Relaxed structures from a DFT study of an ordered monolayer of the amine C4H11N (R-NH2 → RNH2*, R = butyl) on bare monoclinic HfO2(001)

They can include metastable forms, forms that only their symmetry keeps from distorting, and reference structures, such as a clean host or a free molecule. Many lattices were held, and may come from another functional. Learned potentials proposed many of the starting structures, and made any amorphous part.

A slab (4 C, 11 H, 8 Hf, 1 N and 16 O atoms), relaxed in rev-vdW-DF2 with the first 6 atoms held:
40
Lattice="5.0895 0 0 0 5.1842 0 0 0 36" pbc="T T F"
O 4.043 3.686 1
O 1.29 1.035 1.263
Hf 2.806 4.949 1.895
Hf 0.106 2.399 2.099
O 1.55 3.67 2.667
O 3.633 1.3 2.998
O 3.934 3.968 3.58
O 0.86 1.619 4.006
Hf 2.472 2.819 4.469
Hf 4.743 0.232 4.828
O 1.261 4.217 5.257
O 3.175 1.313 5.751
O 3.603 3.847 6.183
O 0.423 0.962 6.69
Hf 2.065 4.963 7.099
Hf 4.3 2.367 7.49
O 0.872 3.528 7.851
O 2.786 1.251 8.394
O 3.214 3.927 8.879
O 0.061 1.593 9.344
Hf 1.606 2.807 9.735
Hf 3.929 0.235 10.122
O 0.56 4.278 10.574
O 2.758 1.701 10.99
H 3.129 3.348 11.915
N 3.306 4.357 12.121
H 2.407 4.793 12.363
H 0.265 0.983 12.594
H 0.001 3.733 12.979
C 4.269 4.415 13.248
C 4.837 0.62 13.505
H 4.023 1.336 13.714
H 1.893 2.32 13.994
H 3.796 4.028 14.172
H 1.526 5.023 14.455
C 0.749 0.598 14.665
C 1.413 1.95 14.916
H 0.675 2.702 15.237
H 0.239 0.254 15.585
H 2.184 1.882 15.701

A slab (4 C, 11 H, 8 Hf, 1 N and 16 O atoms), relaxed in rev-vdW-DF2 with the first 6 atoms held:
40
Lattice="5.0895 0 0 0 5.1842 0 0 0 36" pbc="T T F"
O 4.043 3.686 1
O 1.29 1.035 1.263
Hf 2.806 4.949 1.895
Hf 0.106 2.399 2.099
O 1.55 3.67 2.667
O 3.633 1.3 2.998
O 3.935 3.968 3.58
O 0.861 1.617 4.005
Hf 2.474 2.815 4.468
Hf 4.745 0.229 4.829
O 1.262 4.213 5.257
O 3.176 1.31 5.751
O 3.605 3.844 6.181
O 0.426 0.96 6.691
Hf 2.066 4.958 7.098
Hf 4.302 2.365 7.491
O 0.871 3.527 7.854
O 2.789 1.244 8.395
O 3.211 3.92 8.873
O 0.063 1.594 9.345
Hf 1.604 2.807 9.739
Hf 3.922 0.233 10.115
O 0.554 4.28 10.577
O 2.76 1.695 10.99
H 3.157 3.321 11.931
N 3.253 4.348 12.089
H 2.313 4.725 12.263
H 0.305 2.889 12.748
H 4.926 0.152 12.968
C 4.171 4.576 13.243
C 4.867 3.28 13.638
H 4.101 2.53 13.908
H 3.603 4.983 14.099
H 1.954 1.707 14.219
H 1.522 4.199 14.527
C 0.768 3.436 14.79
C 1.461 2.114 15.119
H 0.734 1.364 15.469
H 0.245 3.82 15.686
H 2.225 2.233 15.904

A slab (4 C, 11 H, 8 Hf, 1 N and 16 O atoms), relaxed in rev-vdW-DF2 with the first 6 atoms held:
40
Lattice="5.0895 0 0 0 5.1842 0 0 0 36" pbc="T T F"
O 4.043 3.686 1
O 1.29 1.035 1.263
Hf 2.806 4.949 1.895
Hf 0.106 2.399 2.099
O 1.55 3.67 2.667
O 3.633 1.3 2.998
O 3.936 3.967 3.58
O 0.862 1.616 4.005
Hf 2.475 2.814 4.468
Hf 4.747 0.228 4.829
O 1.263 4.211 5.258
O 3.178 1.309 5.751
O 3.607 3.843 6.182
O 0.428 0.96 6.69
Hf 2.068 4.957 7.099
Hf 4.304 2.364 7.49
O 0.873 3.525 7.854
O 2.791 1.244 8.394
O 3.214 3.922 8.877
O 0.067 1.588 9.344
Hf 1.607 2.812 9.739
Hf 3.917 0.245 10.117
O 0.565 4.28 10.571
O 2.78 1.708 10.984
H 3.273 3.3 11.885
N 3.471 4.296 12.141
H 4.423 4.257 12.528
H 1.662 0.059 12.599
C 2.494 4.777 13.149
H 1.492 2.889 13.423
H 2.974 0.391 13.741
C 1.975 3.662 14.053
H 2.822 3.16 14.559
H 0.166 4.719 14.601
C 0.986 4.169 15.103
H 4.981 2.295 15.324
H 1.486 4.909 15.753
C 0.403 3.043 15.955
H 1.197 2.517 16.51
H 4.764 3.421 16.69

A slab (8 C, 22 H, 24 Hf, 2 N and 48 O atoms), relaxed in rev-vdW-DF2 with the first 18 atoms held:
104
Lattice="-10.179 5.1842 0 -5.0895 -5.1842 0 0 0 36" pbc="T T F"
O -11.226 -1.498 1
O -6.136 -1.498 1
O -11.226 3.686 1
O -13.978 1.035 1.263
O -8.889 1.035 1.263
O -3.799 1.035 1.263
Hf -12.462 -0.235 1.895
Hf -7.373 -0.235 1.895
Hf -2.283 -0.235 1.895
Hf -4.983 -2.785 2.099
Hf -10.072 2.399 2.099
Hf -4.983 2.399 2.099
O -8.629 -1.515 2.667
O -3.539 -1.515 2.667
O -8.629 3.67 2.667
O -6.546 -3.885 2.998
O -11.635 1.299 2.998
O -6.546 1.299 2.998
O -11.33 -1.205 3.549
O -6.243 -1.228 3.583
O -11.334 3.967 3.59
O -4.227 -3.596 4.017
O -9.318 1.611 3.994
O -4.213 1.599 3.996
Hf -7.696 2.808 4.438
Hf -7.693 -2.388 4.471
Hf -2.594 -2.412 4.474
Hf -10.536 0.236 4.829
Hf -5.405 0.21 4.81
Hf -5.428 -4.98 4.86
O -8.923 -0.98 5.255
O -3.839 -1.04 5.277
O -8.938 4.16 5.308
O -6.981 1.283 5.681
O -7.011 -3.917 5.756
O -12.129 1.251 5.755
O -11.644 -1.358 6.073
O -6.587 -1.387 6.2
O -1.477 -1.4 6.189
O -4.64 0.94 6.667
O -9.742 1.017 6.69
O -4.689 -4.246 6.769
Hf -8.078 -0.161 7.03
Hf -13.169 -0.255 7.093
Hf -3.031 -0.306 7.079
Hf -5.797 2.432 7.403
Hf -5.93 -2.859 7.54
Hf -10.9 2.409 7.645
O -4.336 -1.64 7.917
O -9.305 -1.505 7.882
O -9.297 3.584 8.003
O -7.55 -3.9 8.347
O -7.305 1.306 8.261
O -12.561 1.259 8.458
O -11.938 -1.276 8.631
O -1.909 -1.266 8.811
O -6.982 -1.213 8.965
O -5.021 1.752 9.336
O -10.148 1.677 9.495
O -5.263 -3.562 9.583
Hf -3.475 -2.484 9.709
Hf -8.302 2.567 9.686
Hf -8.804 -2.003 9.839
Hf -5.955 0.154 10.069
Hf -1.884 0.476 10.132
Hf -11.656 0.164 10.192
O -3.862 -0.609 10.481
O -10.011 -0.833 10.813
O -13.181 -1.034 10.869
O -7.378 1.195 10.864
O -7.767 -3.19 11.09
O -12.545 1.789 11.064
H -9.894 4.297 11.362
H -11.303 3.399 11.562
N -10.906 4.359 11.637
H -6.787 -1.69 12.118
N -6.085 -0.928 12.137
H -5.168 -1.381 12.24
H -5.232 1.607 12.327
H -5.167 -3.596 12.459
H -14.069 0.512 13.004
C -0.77 -0.357 13.055
C -4.922 -4.353 13.229
H -7.283 0.454 13.162
H -1.81 -0.082 13.308
C -6.292 -0.007 13.291
C -5.21 1.065 13.293
H -9.454 -1.45 13.386
H -4.21 0.594 13.356
H -10.651 4.005 13.731
H -4.006 -1.841 14.05
H -6.282 -0.574 14.239
C -9.386 -2.003 14.338
H -6.373 2.556 14.326
H -8.378 -2.448 14.401
C -5.371 2.095 14.408
C -4.993 -3.713 14.614
H -13.092 2.115 14.707
H -6 -3.281 14.772
C -3.922 -2.638 14.809
H -9.487 -1.281 15.163
H -4.872 -4.493 15.388
H -5.336 1.588 15.39
H -3.996 -2.165 15.8

A slab (8 C, 22 H, 24 Hf, 2 N and 48 O atoms), relaxed in rev-vdW-DF2 with the first 18 atoms held:
104
Lattice="-10.179 5.1842 0 -5.0895 -5.1842 0 0 0 36" pbc="T T F"
O -11.226 -1.498 1
O -6.136 -1.498 1
O -11.226 3.686 1
O -13.978 1.035 1.263
O -8.889 1.035 1.263
O -3.799 1.035 1.263
Hf -12.462 -0.235 1.895
Hf -7.373 -0.235 1.895
Hf -2.283 -0.235 1.895
Hf -4.983 -2.785 2.099
Hf -10.072 2.399 2.099
Hf -4.983 2.399 2.099
O -8.629 -1.515 2.667
O -3.539 -1.515 2.667
O -8.629 3.67 2.667
O -6.546 -3.885 2.998
O -11.635 1.299 2.998
O -6.546 1.299 2.998
O -11.331 3.98 3.55
O -11.333 -1.228 3.581
O -6.245 -1.218 3.593
O -4.23 -3.571 3.996
O -9.304 1.602 3.997
O -4.228 1.588 4.017
Hf -2.609 -2.373 4.439
Hf -7.685 -2.413 4.476
Hf -7.695 2.799 4.469
Hf -5.449 -4.947 4.828
Hf -10.496 0.21 4.809
Hf -5.428 0.203 4.863
O -8.928 -1.039 5.277
O -3.85 -1.025 5.311
O -8.921 4.211 5.251
O -12.07 1.285 5.683
O -7.043 -3.935 5.751
O -7.01 1.272 5.756
O -1.465 -1.356 6.073
O -11.675 -1.382 6.197
O -6.569 -1.399 6.201
O -4.657 -4.164 6.695
O -9.731 0.935 6.664
O -4.688 0.939 6.769
Hf -13.172 -0.159 7.031
Hf -8.128 -0.309 7.084
Hf -2.984 -0.25 7.097
Hf -10.89 2.427 7.402
Hf -5.932 2.328 7.526
Hf -5.803 -2.77 7.657
O -9.421 -1.654 7.917
O -9.297 3.667 7.871
O -4.207 -1.585 8.012
O -12.4 1.303 8.265
O -7.542 1.282 8.345
O -7.461 -3.925 8.461
O -1.748 -1.278 8.631
O -7.011 -1.264 8.832
O -12.066 -1.223 8.969
O -10.103 1.739 9.317
O -5.047 -3.495 9.504
O -5.257 1.601 9.59
Hf -3.195 -2.606 9.697
Hf -8.573 -2.48 9.731
Hf -8.793 3.156 9.826
Hf -11.031 0.144 10.073
Hf -6.925 0.476 10.122
Hf -1.457 0.17 10.19
O -9.022 -0.633 10.491
O -9.977 4.355 10.791
O -2.989 -1.012 10.865
O -12.423 1.247 10.878
O -7.439 -3.389 11.065
O -7.77 1.954 11.087
H -4.793 -0.899 11.344
H -6.2 -1.808 11.505
N -5.805 -0.85 11.622
H -6.477 3.267 12.05
N -11.413 -0.899 12.135
H -12.332 -0.494 12.364
H -9.841 1.335 12.424
H -5.055 1.518 12.71
H -9.502 -1.036 12.984
H -3.83 0.295 13.018
C -5.835 -0.47 13.067
C -10.466 -0.565 13.233
H -6.861 -0.158 13.331
C -4.827 0.638 13.345
C -10.293 0.943 13.356
H -11.28 1.431 13.451
H -8.677 3.182 13.619
H -5.593 -1.354 13.684
H -10.826 -0.995 14.187
H -8.428 0.81 14.444
H -8.579 -2.391 14.516
C -9.393 1.343 14.525
C -9.141 2.85 14.562
H -10.085 3.408 14.673
C -4.783 1.055 14.816
H -2.628 1.313 14.973
C -8.637 -3.29 15.149
H -5.704 1.609 15.078
H -4.784 0.149 15.45
H -8.48 3.131 15.396
H -9.849 1.011 15.475
H -8.64 -2.966 16.201

A slab (8 C, 22 H, 24 Hf, 2 N and 48 O atoms), relaxed in rev-vdW-DF2 with the first 18 atoms held:
104
Lattice="-10.179 5.1842 0 -5.0895 -5.1842 0 0 0 36" pbc="T T F"
O -11.226 -1.498 1
O -6.136 -1.498 1
O -11.226 3.686 1
O -13.978 1.035 1.263
O -8.889 1.035 1.263
O -3.799 1.035 1.263
Hf -12.462 -0.235 1.895
Hf -7.373 -0.235 1.895
Hf -2.283 -0.235 1.895
Hf -4.983 -2.785 2.099
Hf -10.072 2.399 2.099
Hf -4.983 2.399 2.099
O -8.629 -1.515 2.667
O -3.539 -1.515 2.667
O -8.629 3.67 2.667
O -6.546 -3.885 2.998
O -11.635 1.299 2.998
O -6.546 1.299 2.998
O -11.337 -1.215 3.583
O -6.243 -1.221 3.578
O -11.339 3.967 3.59
O -4.223 -3.576 3.999
O -9.318 1.617 4.003
O -4.22 1.608 3.995
Hf -7.704 -2.371 4.466
Hf -2.619 -2.373 4.475
Hf -7.711 2.818 4.468
Hf -5.432 -4.954 4.83
Hf -10.528 0.235 4.828
Hf -5.431 0.228 4.821
O -8.922 -0.973 5.255
O -3.84 -0.994 5.277
O -8.929 4.199 5.276
O -6.994 -3.876 5.742
O -6.994 1.314 5.74
O -12.091 1.31 5.755
O -11.669 -1.328 6.183
O -6.575 -1.339 6.18
O -1.49 -1.342 6.21
O -4.645 -4.206 6.682
O -9.749 0.969 6.689
O -4.648 0.974 6.661
Hf -13.21 -0.23 7.116
Hf -8.118 -0.233 7.093
Hf -3.027 -0.225 7.11
Hf -5.867 -2.818 7.488
Hf -10.969 2.354 7.511
Hf -5.864 2.374 7.46
O -9.304 -1.66 7.847
O -4.251 -1.605 7.923
O -9.313 3.526 7.893
O -7.362 -3.942 8.37
O -12.474 1.232 8.402
O -7.367 1.244 8.375
O -12.049 -1.29 8.894
O -6.976 -1.269 8.87
O -1.909 -1.269 8.927
O -4.996 -3.621 9.332
O -4.981 1.55 9.281
O -10.107 1.566 9.357
Hf -8.546 -2.389 9.749
Hf -3.522 -2.366 9.802
Hf -8.556 2.765 9.756
Hf -6.212 0.255 10.045
Hf -11.345 0.212 10.135
Hf -1.135 0.216 10.13
O -9.639 -0.946 10.555
O -9.587 4.223 10.598
O -4.68 -0.966 10.698
O -7.43 -3.546 10.947
O -7.394 1.561 11.004
O -12.534 1.68 10.992
H -1.905 -1.85 11.963
H -7.048 3.322 11.962
N -11.946 -0.856 12.139
N -1.782 -0.828 12.12
H -2.704 -0.428 12.339
H -4.852 -4.14 12.438
H -12.833 -0.414 12.416
H -9.9 0.942 12.495
H -10.137 -1.497 12.952
H -10.176 3.856 13.071
C -10.941 -0.801 13.238
C -0.838 -0.643 13.255
C -5.402 -4.402 13.366
H -6.238 -3.684 13.442
C -10.344 0.584 13.446
H -3.214 -2.694 13.667
H -11.132 1.305 13.732
H -8.145 2.27 13.774
H -11.393 -1.164 14.179
H -1.322 -0.945 14.203
H -8.476 -0.188 14.186
C -4.445 -4.243 14.549
H -13.838 0.164 14.494
C -9.239 0.547 14.503
C -3.794 -2.862 14.588
H -4.554 -2.066 14.653
C -8.574 1.904 14.721
H -9.299 2.652 15.082
H -4.99 -4.433 15.491
H -3.116 -2.758 15.45
H -9.655 0.173 15.457
H -7.762 1.841 15.461
